Relaxed structures: R-3c MgCO3(10-14) on I-42d CuBSe2(110)

2 cells of MgCO3(10-14) on 2 of CuBSe2(110), with [20-2-1] along [1-10]; the film is strained by +4.4% and +2.7% in the plane and −1.6% along its normal. The learned potential PET-MAD placed the film on the substrate, for up to three pairs of terminations. DFT then relaxed up to 6 Å on each side of the interface, with the rest of the substrate held and the rest of the film rigid, and the same atoms of each slab alone.

The strained slab of R-3c MgCO3(10-14) alone (28 C, 28 Mg and 84 O atoms), relaxed in r2SCAN+rVV10:
140
Lattice="4.5623 5.8993 0 -7.6281 5.8993 0 0 0 30.72" pbc="T T F"
O 0.699 3.525 6.645
O 4.189 5.541 6.649
O -3.118 6.474 6.643
O 0.377 8.492 6.65
O -1.44 1.541 7.214
O -5.256 4.492 7.214
O -1.01 5.925 7.211
O -4.824 8.873 7.209
C -0.415 0.734 7.276
C -4.229 3.685 7.277
C 1.766 3.763 7.271
C -2.05 6.713 7.271
Mg -1.188 3.717 7.433
Mg -5.003 6.666 7.435
Mg 1.034 6.712 7.432
Mg -2.781 9.661 7.433
O 0.605 1.076 8.032
O -3.207 4.024 8.032
O 1.844 4.836 8.03
O -1.969 7.786 8.03
O -0.489 3.583 9.323
O -4.303 6.534 9.326
O 0.733 7.354 9.322
O -3.082 10.306 9.323
Mg 0.27 1.699 9.993
Mg -3.542 4.649 9.993
C -0.497 4.661 10.031
Mg 2.53 4.669 9.989
O -1.508 5.454 9.992
O 2.793 6.833 9.999
C -4.312 7.613 10.033
Mg -1.284 7.619 9.989
C 1.776 7.619 10.033
O -5.326 8.403 9.992
O -1.018 9.783 10
C -2.037 10.567 10.033
O -2.783 2.78 10.761
O 0.528 4.93 10.761
O -6.598 5.729 10.761
O -3.286 7.877 10.762
O 3.255 4.535 11.94
O -0.559 7.484 11.94
O -0.063 2.345 11.956
O -3.877 5.295 11.956
Mg -2.077 2.626 12.69
C 0.967 2.625 12.69
O -1.814 4.811 12.675
Mg -5.891 5.576 12.69
C -2.847 5.574 12.69
Mg 0.206 5.578 12.69
C 3.255 5.579 12.69
O 2.226 6.341 12.702
O -5.628 7.76 12.675
Mg -3.608 8.528 12.69
C -0.559 8.528 12.69
O -1.588 9.291 12.702
O 0.966 3.673 13.441
O 4.283 5.854 13.424
O -2.848 6.622 13.441
O 0.469 8.803 13.424
O -1.368 2.498 14.611
O -5.182 5.447 14.611
O -0.124 6.208 14.626
O -3.938 9.157 14.626
O 1.94 5.723 15.346
O -1.874 8.673 15.346
Mg -0.603 0.591 15.36
Mg -4.417 3.541 15.36
C -1.368 3.542 15.36
Mg 1.676 3.539 15.36
O -2.397 4.304 15.372
C -5.182 6.491 15.36
Mg -2.138 6.489 15.36
C 0.906 6.487 15.36
O -6.211 7.254 15.372
C -2.908 9.437 15.36
O -0.34 3.817 16.095
O -4.154 6.766 16.095
O 0.905 7.535 16.111
O -2.909 10.485 16.111
O -0.933 1.221 17.297
O 2.385 3.41 17.281
O -4.747 4.171 17.297
O -1.429 6.36 17.281
C 0.098 1.5 18.031
O -2.683 3.686 18.016
C -3.717 4.45 18.031
Mg -0.663 4.454 18.03
C 2.385 4.454 18.03
O 1.357 5.217 18.043
O -6.497 6.636 18.016
Mg -4.478 7.403 18.03
C -1.429 7.404 18.03
Mg 1.616 7.401 18.03
O -2.457 8.167 18.043
Mg -2.198 10.351 18.03
O 0.096 2.548 18.781
O 3.413 4.729 18.765
O -3.718 5.498 18.781
O -0.401 7.679 18.765
O -0.991 5.093 19.961
O 2.314 7.244 19.961
O -4.805 8.043 19.961
O -1.5 10.194 19.961
C -2.244 2.402 20.693
Mg 0.816 2.401 20.733
O -3.262 3.186 20.728
O 1.043 4.567 20.735
C -6.058 5.352 20.693
Mg -2.998 5.351 20.733
C 0.031 5.359 20.695
Mg 3.076 5.371 20.731
O -7.076 6.136 20.728
O -2.771 7.517 20.735
C -3.783 8.309 20.695
Mg -0.739 8.321 20.731
O -1.199 2.665 21.401
O -5.013 5.614 21.401
O 0.024 6.439 21.399
O -3.79 9.388 21.399
O 1.498 2.237 22.695
O -2.316 5.186 22.695
O 2.745 5.984 22.697
O -1.069 8.933 22.697
Mg -1.484 3.311 23.293
Mg -5.298 6.26 23.293
Mg 0.719 6.317 23.291
Mg -3.095 9.267 23.291
C 1.577 3.31 23.455
O 0.542 4.103 23.52
C -2.237 6.259 23.455
C 3.763 6.332 23.456
O -3.272 7.053 23.52
O 0.978 8.479 23.52
C -0.051 9.281 23.456
O -2.836 11.429 23.52
O -0.84 1.523 24.083
O 2.641 3.543 24.086
O -4.654 4.473 24.083
O -1.173 6.492 24.086
